Relaxed point defects in Sr2SnSe4 (Ama2)

Each is one defect in a periodic cell, named by the atoms that it adds and removes. Nearby atoms may have rearranged, and its site needn't be the most stable one. Unless it was free, the lattice is the bulk crystal's, which may come from another functional.

Sn in place of one Sr atom (Se32Sn9Sr15, charge +2), relaxed in r2SCAN+rVV10:
56
Lattice="-10.464 0 7.5477 10.464 0 7.5477 0 10.6721 7.5477" pbc="T T T"
Se 0.393 2.622 3.249
Se -2.494 0.519 4.018
Sr 2.607 2.229 5.663
Sn -2.568 2.379 5.76
Sr -0.018 5.425 6.01
Se 5.735 2.382 7.052
Se 0.625 8.266 7.071
Se -4.696 2.388 7.159
Se -0.524 2.468 7.239
Se -2.619 6.149 7.594
Se 2.614 4.762 7.776
Se 2.634 0.728 8.233
Se -8.341 0.396 8.324
Sr 7.778 3.186 9.342
Sr 2.677 7.486 9.341
Sn -7.915 2.768 9.384
Sr -2.659 3.362 9.36
Sn -2.544 7.907 9.391
Sn 2.643 2.942 9.525
Sr 5.276 0.017 9.579
Sr -0.003 0.001 9.651
Sn -0.007 10.667 10.178
Se -5.876 2.798 10.849
Se -4.592 7.872 10.844
Se -0.39 8.039 10.808
Se 0.598 2.897 11.01
Se 4.728 2.863 10.976
Se 5.732 7.808 10.979
Se -2.669 0.773 11.31
Se 2.485 10.151 11.567
Se 7.914 4.585 12.025
Se -2.653 4.848 11.972
Se -7.819 5.822 11.973
Se 2.546 6.086 12.023
Sr 2.6 1.855 13.131
Sn -2.653 2.52 13.134
Sn -7.816 8.15 13.137
Sr 7.867 8.815 13.13
Sr -2.609 8.44 13.209
Sr 5.23 5.336 13.336
Sn 2.562 8.29 13.309
Sr 0.012 5.245 13.553
Sr -5.235 5.337 13.596
Se -0.633 2.405 14.621
Se -5.739 8.29 14.602
Se 4.69 8.282 14.71
Se 0.517 8.202 14.784
Se 2.612 4.525 15.137
Se -2.62 5.911 15.323
Se -2.64 9.941 15.781
Se 8.327 10.279 15.867
Sr 2.651 7.307 16.907
Sn -2.648 7.728 17.074
Sr -5.285 10.654 17.127
Se -0.599 7.774 18.555
Se 2.663 9.896 18.859
